Relaxed surfaces of YPd2Al3 (P6/mmm)

Miller indices refer to the conventional cell with roughly a = 5.4 Å, c = 4.2 Å. A slab's termination, or an adsorbate's site, needn't be the most stable one. Unless it was free, the lattice is the bulk crystal's, which may come from another functional.

A (10-10) slab (9 Al, 6 Pd and 3 Y atoms), relaxed in r2SCAN with the first 6 atoms held:
18
Lattice="4.1998 0 0 0 5.3654 0 0 0 27.6909" pbc="T T F"
Al 2.1 0 12.297
Y 0 2.683 12.297
Pd 0 0 13.845
Al 2.1 1.341 14.62
Al 2.1 4.024 14.62
Pd 0 2.683 15.394
Al 2.1 2.683 7.594
Y 0 0 7.82
Pd 0 2.683 9.23
Al 2.1 1.342 9.937
Al 2.1 4.023 9.937
Pd 0 0 10.784
Y 0 0 16.904
Al 2.1 2.683 16.976
Pd 0 2.683 18.648
Al 2.1 1.334 19.329
Al 2.1 4.032 19.329
Pd 0 0 19.695

A (11-21) slab (30 Al, 20 Pd and 10 Y atoms), relaxed in r2SCAN:
60
Lattice="6.8136 0 0 -0.9522 13.594 0 0 0 26.6041" pbc="T T F"
Al -0.654 13.302 7.896
Al 1.281 1.953 8.676
Al 3.991 12.177 8.682
Al 4.603 5.495 8.764
Al 0.704 8.622 8.761
Pd -0.52 10.98 8.841
Y 4.767 1.894 8.901
Pd -0.015 4.245 8.931
Pd 2.153 6.54 8.922
Y 4.248 8.755 8.942
Pd 1.644 13.323 8.863
Al 2.409 4.137 9.711
Al 1.874 10.929 9.753
Pd 2.613 1.849 11.028
Al 0.261 2.937 11.012
Pd 4.672 4.064 11.037
Al 3.419 6.344 11.038
Al -0.236 9.734 11.036
Pd 4.189 10.871 11.047
Al 2.957 13.133 11.021
Y -0.005 6.362 11.06
Pd 2.116 8.663 11.056
Y -0.467 13.14 11.119
Al 4.947 1.744 12.178
Al 4.457 8.545 12.185
Al 2.831 0.548 13.297
Pd 0.485 1.691 13.294
Y 2.589 3.939 13.302
Al 5.995 3.939 13.302
Pd 4.692 6.187 13.31
Al 2.346 7.33 13.307
Pd 0.001 8.468 13.305
Y 2.113 10.736 13.302
Al 5.519 10.736 13.302
Pd 4.224 13.005 13.299
Al 0.23 6.135 14.426
Al -0.232 12.928 14.42
Y 5.182 1.517 15.544
Y 4.692 8.333 15.485
Pd 2.109 12.81 15.548
Al 1.758 1.535 15.566
Pd 0.505 3.815 15.567
Al 4.916 4.942 15.592
Pd 2.564 6.03 15.576
Al 1.268 8.339 15.584
Pd 0.036 10.602 15.557
Al 4.461 11.738 15.568
Al 2.769 3.741 16.893
Al 2.351 10.544 16.851
Pd 3.024 1.339 17.683
Pd 5.192 3.634 17.673
Y 0.411 5.985 17.703
Pd 2.581 8.15 17.741
Y -0.023 12.718 17.663
Al 0.574 2.384 17.84
Pd 4.745 10.492 17.763
Al 3.521 12.851 17.843
Al 3.896 5.926 17.928
Al 0.234 9.296 17.922
Al 4.879 8.171 18.708

A (11-20) slab (30 Al, 20 Pd and 10 Y atoms), relaxed in r2SCAN:
60
Lattice="8.3995 0 0 0 9.2932 0 0 0 28.7136" pbc="T T F"
Al 2.1 2.579 7.851
Al 2.1 6.714 7.851
Al 2.1 0 8.783
Al 6.3 0 8.977
Pd 0.036 1.481 9.084
Pd 4.164 1.481 9.084
Y 0.119 4.647 9.147
Y 4.081 4.647 9.147
Pd 0.036 7.813 9.084
Pd 4.164 7.813 9.084
Al 6.3 2.436 10.096
Al 6.3 6.858 10.096
Al 2.1 2.291 10.42
Al 2.1 7.002 10.42
Al 6.3 4.647 11.582
Y 0.059 0 11.697
Y 4.141 0 11.697
Pd 4.218 3.089 11.708
Pd 8.381 3.089 11.708
Al 2.1 4.647 11.745
Pd 4.218 6.204 11.708
Pd 8.381 6.204 11.708
Al 6.3 2.294 12.937
Al 6.3 6.999 12.937
Al 2.1 2.323 13.066
Al 2.1 6.971 13.066
Al 6.3 0 14.274
Al 2.1 0 14.44
Pd 0 1.544 14.357
Pd 4.2 1.544 14.357
Y 0 4.647 14.357
Y 4.2 4.647 14.357
Pd 0 7.749 14.357
Pd 4.2 7.749 14.357
Al 6.3 2.323 15.648
Al 6.3 6.971 15.648
Al 2.1 2.294 15.777
Al 2.1 6.999 15.777
Y 4.259 0 17.016
Y 8.341 0 17.016
Pd 0.018 3.089 17.005
Pd 4.181 3.089 17.005
Al 6.3 4.647 16.968
Pd 0.018 6.204 17.005
Pd 4.181 6.204 17.005
Al 2.1 4.647 17.131
Al 6.3 2.291 18.294
Al 6.3 7.002 18.294
Al 2.1 2.436 18.617
Al 2.1 6.858 18.617
Pd 4.235 1.481 19.629
Pd 8.364 1.481 19.629
Y 4.319 4.647 19.567
Y 8.28 4.647 19.567
Pd 4.235 7.813 19.629
Pd 8.364 7.813 19.629
Al 2.1 0 19.737
Al 6.3 0 19.931
Al 6.3 2.579 20.863
Al 6.3 6.714 20.863

A (20-21) slab (36 Al, 24 Pd and 12 Y atoms), relaxed in r2SCAN:
72
Lattice="5.3654 0 0 0 19.1982 0 0 0 27.4978" pbc="T T F"
Y 0 19.183 7.95
Pd 2.683 4.434 8.526
Pd 0 13.988 8.522
Al 2.683 1.867 8.561
Al 0 11.45 8.625
Al 1.341 16.241 8.561
Al 4.024 16.241 8.561
Al 1.31 6.615 8.657
Al 4.055 6.615 8.657
Pd 2.683 18.397 8.976
Pd 0 8.819 9.076
Y 0 3.622 9.712
Y 2.683 13.338 9.747
Pd 2.683 8.101 10.285
Pd 0 17.705 10.41
Al 1.347 0.747 10.666
Al 4.018 0.747 10.666
Al 2.683 5.529 10.729
Al 1.339 10.29 10.66
Al 4.026 10.29 10.66
Al 0 15.151 10.694
Pd 2.683 2.913 11.109
Pd 0 12.506 11.075
Y 0 7.364 11.709
Y 2.683 16.927 11.695
Pd 0 2.17 12.424
Pd 2.683 11.784 12.361
Al 2.683 9.175 12.684
Al 1.343 14.004 12.722
Al 4.023 14.004 12.722
Al 0 18.801 12.732
Al 1.337 4.37 12.75
Al 4.028 4.37 12.75
Pd 2.683 6.579 13.102
Pd 0 16.21 13.087
Y 0 11.017 13.716
Y 2.683 1.433 13.782
Pd 0 5.871 14.396
Pd 2.683 15.438 14.411
Al 1.346 8.08 14.748
Al 4.02 8.08 14.748
Al 0 3.275 14.814
Al 2.683 12.847 14.766
Al 1.34 17.645 14.776
Al 4.026 17.645 14.776
Pd 0 0.666 15.137
Pd 2.683 10.28 15.073
Y 2.683 5.086 15.789
Y 0 14.722 15.803
Pd 0 9.537 16.389
Pd 2.683 19.142 16.423
Al 1.343 2.16 16.838
Al 4.022 2.16 16.838
Al 0 6.921 16.768
Al 1.336 11.704 16.832
Al 4.03 11.704 16.832
Al 2.683 16.498 16.804
Pd 2.683 13.944 17.088
Pd 0 4.35 17.213
Y 2.683 8.828 17.786
Y 0 18.311 17.751
Pd 2.683 3.632 18.421
Pd 0 13.252 18.522
Al 1.372 5.835 18.841
Al 3.993 5.835 18.841
Al 2.683 1 18.873
Al 0 10.583 18.937
Al 1.342 15.407 18.937
Al 4.024 15.407 18.937
Pd 0 8.016 18.972
Pd 2.683 17.66 18.975
Y 2.683 12.466 19.548

A (30-31) slab (24 Al, 16 Pd and 8 Y atoms), relaxed in r2SCAN with the first 17 atoms held:
48
Lattice="5.3654 0 0 2.6827 13.4288 0 0 0 26.9255" pbc="T T F"
Pd 5.365 2.868 12.01
Al 1.341 5.107 12.01
Al 4.024 5.107 12.01
Pd 2.683 7.345 12.01
Y 5.365 11.821 12.01
Al 5.365 0.362 12.736
Y 2.683 2.333 13.463
Pd 5.365 6.809 13.463
Al 4.024 9.047 13.463
Al 6.707 9.047 13.463
Pd 2.683 11.285 13.463
Al 5.365 4.303 14.189
Pd 5.365 1.797 14.916
Y 2.683 6.273 14.916
Pd 5.365 10.749 14.916
Al 4.024 12.987 14.916
Al 6.707 12.987 14.916
Y 5.366 0.063 7.977
Al 2.682 1.918 8.316
Al 4.03 10.608 9.008
Al 6.703 10.609 9.005
Pd 5.365 12.775 9.115
Y 5.365 3.772 9.248
Pd 2.683 8.419 9.28
Al 2.68 5.918 9.742
Al 1.359 1.163 10.548
Al 4.007 1.163 10.548
Pd 2.683 3.428 10.542
Y 5.366 7.873 10.591
Pd 2.683 12.334 10.598
Al 2.683 9.866 11.277
Al 5.367 8.249 15.694
Pd 2.684 1.274 16.317
Y 2.683 10.255 16.349
Al 1.343 3.524 16.368
Al 4.021 3.524 16.369
Pd 5.365 5.752 16.45
Al 5.365 12.134 17.071
Pd 2.682 5.198 17.718
Y 5.367 0.689 17.761
Al 3.999 7.405 17.908
Al 6.731 7.404 17.908
Pd 5.366 9.608 17.96
Al 2.681 2.715 18.578
Pd 2.682 0.212 19.033
Pd 2.682 9.316 18.979
Al 4.011 11.444 19.278
Al 6.721 11.446 19.276

A (21-30) slab (36 Al, 24 Pd and 12 Y atoms), relaxed in r2SCAN with the first 28 atoms held:
72
Lattice="4.1998 0 0 0 28.3912 0 0 0 25.8375" pbc="T T F"
Y 0 1.014 11.162
Al 2.1 8.112 11.162
Y 0 15.21 11.162
Al 2.1 22.307 11.162
Pd 0 12.168 11.748
Pd 0 26.363 11.748
Al 2.1 3.549 12.041
Al 2.1 10.647 12.041
Al 2.1 17.744 12.041
Al 2.1 24.842 12.041
Pd 0 9.126 12.333
Pd 0 23.321 12.333
Y 0 6.084 12.919
Al 2.1 13.182 12.919
Y 0 20.279 12.919
Al 2.1 27.377 12.919
Pd 0 3.042 13.504
Pd 0 17.238 13.504
Al 2.1 1.521 13.797
Al 2.1 8.619 13.797
Al 2.1 15.717 13.797
Al 2.1 22.814 13.797
Pd 0 0 14.09
Pd 0 14.196 14.09
Al 2.1 4.056 14.675
Y 0 11.154 14.675
Al 2.1 18.251 14.675
Y 0 25.349 14.675
Al 2.1 26.03 7.821
Y 0 19.411 7.945
Al 2.1 0.379 8.383
Pd 0 16.188 8.437
Pd 0 1.815 8.529
Al 2.1 14.723 8.457
Al 2.1 21.833 8.459
Al 2.1 7.897 8.584
Pd 0 27.274 8.697
Pd 0 13.348 8.984
Al 2.1 17.348 9.225
Al 2.1 2.985 9.355
Y 0 10.139 9.491
Y 0 24.266 9.454
Pd 0 7.111 9.936
Pd 0 21.307 10.056
Al 2.1 12.591 10.166
Al 2.1 5.604 10.25
Al 2.1 19.79 10.294
Al 2.1 26.88 10.306
Pd 0 4.047 10.448
Pd 0 18.253 10.642
Pd 0 8.139 15.2
Pd 0 22.277 15.372
Al 2.1 13.628 15.524
Al 2.1 6.587 15.57
Al 2.1 20.739 15.604
Pd 0 5.082 15.728
Al 2.1 28.029 15.668
Pd 0 19.234 15.948
Y 0 2.128 16.322
Y 0 16.203 16.381
Al 2.1 23.347 16.483
Al 2.1 9.046 16.618
Pd 0 27.311 16.869
Pd 0 13.194 17.1
Al 2.1 18.406 17.273
Pd 0 24.501 17.308
Al 2.1 4.538 17.362
Pd 0 10.219 17.376
Al 2.1 11.679 17.434
Al 2.1 25.95 17.384
Y 0 6.954 17.881
Al 2.1 14.469 17.993
